Relaxed structures from a DFT study of interstitial H next to interstitial H in HfZrO4 (Pc); polar orthorhombic phase, Hf and Zr in alternate (001) planes

They can include metastable forms, forms that only their symmetry keeps from distorting, and reference structures, such as a clean host or a free molecule. Many lattices were held, and may come from another functional. Learned potentials proposed many of the starting structures, and made any amorphous part.

A supercell with the defect (2 H, 16 Hf, 64 O and 16 Zr atoms), relaxed in r2SCAN:
98
Lattice="10.5309 0 -0.0159 -0.0154 5.0511 10.1562 5.2654 -10.1022 -0.008" pbc="T T T"
Hf 8.08 -6.226 -0.013
Hf 13.349 -6.225 -0.002
Hf 5.438 -3.885 0.009
Hf 10.705 -3.883 -0.006
Hf 8.074 -1.174 -0.011
O 9.323 0.187 1.246
O 6.704 -5.241 1.266
O 11.958 -5.242 1.258
O 4.08 -4.885 1.282
O 9.327 -4.863 1.259
O 1.418 -0.203 1.253
O 6.687 -0.186 1.256
O 4.05 0.188 1.252
O 5.939 -7.94 1.72
O 11.211 -7.94 1.81
O 8.6 -7.223 1.778
O 13.853 -7.218 1.811
O 5.952 -2.873 1.81
O 11.215 -2.888 1.807
O 3.315 -2.173 1.8
O 8.593 -2.152 1.81
Zr 10.364 -6.242 2.536
Zr 13.014 -3.875 2.523
Zr 7.728 -3.849 2.526
Zr 5.094 -1.173 2.529
Zr 10.379 -1.182 2.527
Zr 2.452 1.195 2.5
Zr 7.735 1.186 2.522
Zr 5.146 -6.277 2.573
O 6.462 -5.16 3.809
O 11.736 -5.236 3.811
O 3.838 -4.867 3.827
O 9.106 -4.855 3.807
O 6.485 -0.193 3.812
O 1.226 -0.134 3.833
O 3.838 0.206 3.82
O 9.114 0.194 3.806
O 6.995 -7.691 4.11
O 12.411 -7.905 4.345
O 12.433 -2.85 4.348
O 4.524 -2.187 4.34
O 9.753 -7.257 4.385
O 15.01 -7.258 4.352
O 7.171 -2.843 4.368
O 9.815 -2.177 4.358
Hf 8.052 -6.165 5.056
Hf 13.313 -6.215 5.062
Hf 5.412 -3.861 5.071
Hf 10.699 -3.868 5.069
Hf 2.805 -1.191 5.094
Hf 8.067 -1.171 5.071
Hf 5.464 1.16 5.076
Hf 10.65 1.166 5.057
H 2.448 1.553 5.349
H 3.025 1.177 5.629
O 6.666 -5.236 6.322
O 11.935 -5.243 6.329
O 14.574 -4.872 6.322
O 9.303 -4.84 6.317
O 6.716 -0.181 6.341
O 9.313 0.2 6.331
O 11.909 -0.265 6.36
O 4.149 0.089 6.379
O 0.691 2.163 6.847
O 5.95 -2.897 6.879
O 11.199 -2.912 6.896
O 3.317 -2.2 6.883
O 8.579 -2.161 6.884
O 5.938 2.162 6.891
O 8.573 2.885 6.886
O 3.289 2.961 6.973
Zr 10.356 -6.234 7.605
Zr 15.629 -6.242 7.586
Zr 7.739 -3.872 7.6
Zr 12.991 -3.875 7.608
Zr 10.367 -1.189 7.608
Zr 2.459 1.178 7.63
Zr 7.733 1.188 7.623
Zr 5.132 -1.22 7.653
O 6.491 -5.251 8.873
O 11.749 -5.247 8.89
O 9.122 -4.851 8.885
O 14.381 -4.876 8.871
O 6.484 -0.187 8.905
O 11.748 -0.182 8.895
O 3.845 0.192 8.912
O 9.116 0.187 8.889
O 7.157 -2.855 9.408
O 12.431 -2.862 9.44
O 4.514 -2.208 9.436
O 9.801 -2.189 9.439
O 1.888 2.189 9.436
O 9.797 2.852 9.423
O 7.167 2.184 9.454
O 4.54 2.863 9.457
Hf 5.422 -3.9 10.12
Hf 10.693 -3.879 10.138
Hf 2.803 3.873 10.136

A supercell with the defect (2 H, 16 Hf, 64 O and 16 Zr atoms), relaxed in HSE06:
98
Lattice="10.5309 0 -0.0159 -0.0154 5.0511 10.1562 5.2654 -10.1022 -0.008" pbc="T T T"
Hf 10.707 -8.924 -0.008
Hf 8.079 -6.23 -0.004
Hf 13.347 -6.228 0.005
Hf 5.437 -3.879 0.016
Hf 10.705 -3.877 0.004
Hf 8.073 -1.177 -0.001
O 6.716 -5.225 1.27
O 11.972 -5.228 1.264
O 4.091 -4.895 1.286
O 9.341 -4.875 1.265
O 1.432 -0.188 1.262
O 6.7 -0.172 1.262
O 4.063 0.177 1.259
O 9.336 0.176 1.253
O 5.953 -7.921 1.713
O 11.223 -7.923 1.799
O 8.611 -7.237 1.769
O 13.864 -7.234 1.797
O 5.963 -2.857 1.798
O 11.229 -2.87 1.795
O 3.328 -2.188 1.789
O 8.605 -2.169 1.796
Zr 10.36 -6.243 2.545
Zr 13.011 -3.872 2.533
Zr 7.723 -3.845 2.536
Zr 5.091 -1.174 2.539
Zr 10.376 -1.183 2.536
Zr 2.451 1.2 2.512
Zr 7.731 1.191 2.532
Zr 5.139 -6.274 2.576
O 6.447 -5.154 3.81
O 11.722 -5.224 3.814
O 3.823 -4.879 3.829
O 9.09 -4.868 3.809
O 6.47 -0.18 3.814
O 1.207 -0.123 3.836
O 3.822 0.191 3.82
O 9.098 0.181 3.809
O 7.001 -7.693 4.114
O 12.403 -7.895 4.332
O 15.003 -7.269 4.332
O 12.425 -2.84 4.335
O 4.516 -2.199 4.328
O 9.806 -2.189 4.343
O 9.749 -7.266 4.37
O 7.162 -2.832 4.351
Hf 8.053 -6.171 5.067
Hf 13.314 -6.219 5.071
Hf 5.413 -3.858 5.081
Hf 10.698 -3.863 5.079
Hf 2.804 -1.198 5.104
Hf 8.066 -1.177 5.081
Hf 5.466 1.167 5.085
Hf 10.644 1.17 5.064
H 2.451 1.541 5.357
H 3.03 1.164 5.636
O 6.68 -5.223 6.329
O 11.948 -5.232 6.335
O 9.315 -4.852 6.324
O 14.588 -4.886 6.328
O 6.729 -0.167 6.345
O 9.325 0.188 6.337
O 11.917 -0.261 6.372
O 4.158 0.083 6.38
O 0.701 2.177 6.834
O 5.964 -2.878 6.867
O 11.211 -2.899 6.885
O 3.329 -2.217 6.87
O 8.594 -2.177 6.871
O 5.951 2.178 6.879
O 8.588 2.869 6.872
O 3.304 2.948 6.963
Zr 10.352 -6.236 7.614
Zr 15.625 -6.244 7.597
Zr 7.736 -3.868 7.61
Zr 12.986 -3.873 7.617
Zr 10.366 -1.19 7.616
Zr 2.451 1.181 7.635
Zr 7.731 1.191 7.632
Zr 5.128 -1.22 7.659
O 6.475 -5.237 8.877
O 11.734 -5.233 8.893
O 9.107 -4.862 8.889
O 14.367 -4.887 8.874
O 6.469 -0.175 8.905
O 11.731 -0.168 8.898
O 3.829 0.182 8.911
O 9.101 0.174 8.89
O 7.149 -2.842 9.393
O 12.421 -2.849 9.424
O 4.506 -2.217 9.423
O 9.792 -2.2 9.425
O 1.88 2.202 9.419
O 7.158 2.196 9.437
O 9.788 2.842 9.408
O 4.532 2.855 9.445
Hf 5.422 -3.892 10.132
Hf 2.802 3.868 10.147

A supercell with the defect (2 H, 16 Hf, 64 O and 16 Zr atoms), relaxed in PBEsol:
98
Lattice="10.5309 0 -0.0159 -0.0154 5.0511 10.1562 5.2654 -10.1022 -0.008" pbc="T T T"
Hf 8.081 -6.225 -0.013
Hf 13.347 -6.223 -0.007
Hf 5.437 -3.884 0.005
Hf 10.708 -3.882 -0.01
Hf 8.075 -1.174 -0.012
O 6.7 -5.239 1.272
O 11.956 -5.241 1.263
O 4.077 -4.883 1.288
O 9.326 -4.862 1.265
O 1.417 -0.202 1.26
O 6.686 -0.185 1.263
O 4.05 0.188 1.261
O 9.322 0.186 1.254
O 5.943 -7.936 1.723
O 11.215 -7.935 1.807
O 8.602 -7.223 1.78
O 13.855 -7.221 1.806
O 5.955 -2.869 1.807
O 11.22 -2.883 1.803
O 3.32 -2.176 1.797
O 8.596 -2.157 1.807
Zr 10.362 -6.239 2.533
Zr 7.725 -3.852 2.523
Zr 13.01 -3.876 2.521
Zr 5.092 -1.172 2.529
Zr 10.376 -1.181 2.526
Zr 2.45 1.193 2.5
Zr 7.732 1.186 2.521
Zr 5.138 -6.271 2.566
O 6.464 -5.169 3.811
O 11.737 -5.237 3.813
O 3.838 -4.865 3.829
O 9.108 -4.85 3.809
O 6.483 -0.194 3.815
O 1.224 -0.136 3.835
O 3.834 0.21 3.827
O 9.11 0.194 3.81
O 7.006 -7.705 4.121
O 12.414 -7.908 4.34
O 15.015 -7.256 4.342
O 12.435 -2.852 4.342
O 4.525 -2.184 4.336
O 9.757 -7.252 4.38
O 7.17 -2.847 4.36
O 9.816 -2.174 4.354
Hf 8.057 -6.161 5.056
Hf 13.316 -6.215 5.06
Hf 5.414 -3.862 5.068
Hf 10.701 -3.867 5.068
Hf 2.805 -1.19 5.094
Hf 8.066 -1.173 5.07
Hf 5.465 1.163 5.075
Hf 10.648 1.163 5.057
H 2.429 1.56 5.354
H 3.027 1.16 5.643
O 6.666 -5.236 6.33
O 11.935 -5.243 6.335
O 14.575 -4.874 6.328
O 9.304 -4.839 6.325
O 6.714 -0.181 6.347
O 9.31 0.197 6.339
O 11.902 -0.271 6.367
O 4.15 0.09 6.389
O 0.691 2.164 6.846
O 5.954 -2.894 6.875
O 11.202 -2.91 6.894
O 3.321 -2.202 6.881
O 8.582 -2.166 6.881
O 5.945 2.167 6.888
O 8.579 2.881 6.88
O 3.296 2.959 6.966
Zr 10.353 -6.232 7.603
Zr 15.627 -6.242 7.586
Zr 7.735 -3.874 7.601
Zr 12.988 -3.876 7.606
Zr 10.363 -1.189 7.607
Zr 2.457 1.174 7.617
Zr 7.731 1.187 7.62
Zr 5.132 -1.221 7.655
O 6.488 -5.251 8.877
O 11.746 -5.248 8.893
O 9.119 -4.85 8.889
O 14.379 -4.875 8.874
O 6.483 -0.187 8.907
O 11.747 -0.184 8.896
O 3.844 0.194 8.914
O 9.115 0.187 8.891
O 7.155 -2.856 9.404
O 12.431 -2.864 9.434
O 4.514 -2.205 9.435
O 9.8 -2.188 9.435
O 1.888 2.189 9.426
O 7.167 2.181 9.447
O 9.796 2.855 9.417
O 4.54 2.866 9.451
Hf 5.423 -3.9 10.122
Hf 10.694 -3.88 10.138
Hf 2.803 3.871 10.135

A supercell with the defect (2 H, 16 Hf, 64 O and 16 Zr atoms), relaxed in RPBE:
98
Lattice="10.5309 0 -0.0159 -0.0154 5.0511 10.1562 5.2654 -10.1022 -0.008" pbc="T T T"
Hf 13.348 -6.225 -0.013
Hf 5.438 -3.887 -0.001
Hf 10.706 -3.885 -0.017
O 1.403 -0.218 1.249
O 4.035 0.2 1.249
O 9.307 0.2 1.242
O 6.686 -5.254 1.263
O 11.94 -5.257 1.254
O 4.063 -4.873 1.28
O 9.309 -4.849 1.256
O 6.671 -0.2 1.252
O 5.927 -7.952 1.732
O 11.2 -7.952 1.828
O 8.59 -7.212 1.794
O 13.84 -7.206 1.831
O 5.94 -2.882 1.828
O 11.203 -2.9 1.828
O 3.304 -2.162 1.82
O 8.581 -2.139 1.83
Zr 10.359 -6.239 2.523
Zr 7.724 -3.852 2.513
Zr 13.009 -3.881 2.51
Zr 5.09 -1.168 2.518
Zr 10.376 -1.178 2.516
Zr 2.448 1.189 2.488
Zr 7.731 1.181 2.509
Zr 5.14 -6.274 2.56
O 11.746 -5.252 3.8
O 6.473 -5.174 3.797
O 3.848 -4.851 3.817
O 9.118 -4.838 3.796
O 1.24 -0.152 3.823
O 6.496 -0.209 3.802
O 3.846 0.227 3.815
O 9.125 0.21 3.796
O 7.002 -7.705 4.111
O 9.77 -7.237 4.398
O 15.029 -7.235 4.367
O 7.191 -2.866 4.382
O 12.454 -2.874 4.363
O 4.545 -2.163 4.354
O 9.836 -2.153 4.374
O 7.166 2.175 4.367
Hf 8.053 -6.162 5.044
Hf 10.655 1.164 5.048
Hf 13.313 -6.213 5.051
Hf 5.412 -3.863 5.059
Hf 10.699 -3.869 5.058
Hf 2.806 -1.19 5.085
Hf 8.068 -1.17 5.061
Hf 5.464 1.158 5.067
H 2.443 1.561 5.357
H 3.029 1.182 5.634
O 6.649 -5.252 6.317
O 11.918 -5.256 6.324
O 14.558 -4.86 6.317
O 9.288 -4.829 6.313
O 6.701 -0.197 6.339
O 9.298 0.211 6.329
O 11.897 -0.272 6.351
O 4.139 0.097 6.383
O 5.938 -2.913 6.897
O 11.188 -2.922 6.914
O 3.305 -2.188 6.905
O 8.567 -2.152 6.903
O 0.681 2.151 6.867
O 5.928 2.15 6.909
O 8.561 2.896 6.905
O 3.278 2.968 6.99
Zr 10.352 -6.231 7.593
Zr 15.624 -6.24 7.573
Zr 7.734 -3.879 7.588
Zr 12.986 -3.881 7.595
Zr 5.132 -1.221 7.645
Zr 10.361 -1.186 7.598
Zr 2.461 1.17 7.619
Zr 7.729 1.183 7.611
O 6.502 -5.27 8.862
O 11.758 -5.265 8.879
O 14.391 -4.862 8.86
O 9.133 -4.835 8.876
O 6.495 -0.202 8.896
O 11.76 -0.201 8.883
O 3.858 0.206 8.905
O 9.127 0.202 8.879
O 7.176 -2.878 9.421
O 9.816 2.874 9.437
O 12.451 -2.887 9.456
O 4.533 -2.188 9.452
O 9.821 -2.167 9.453
O 1.909 2.164 9.454
O 7.187 2.16 9.47
O 4.559 2.884 9.47
Hf 5.424 -3.904 10.109
Hf 10.694 -3.882 10.128
Hf 8.065 -1.174 10.134
Hf 2.804 3.872 10.126
Hf 8.06 3.878 10.135
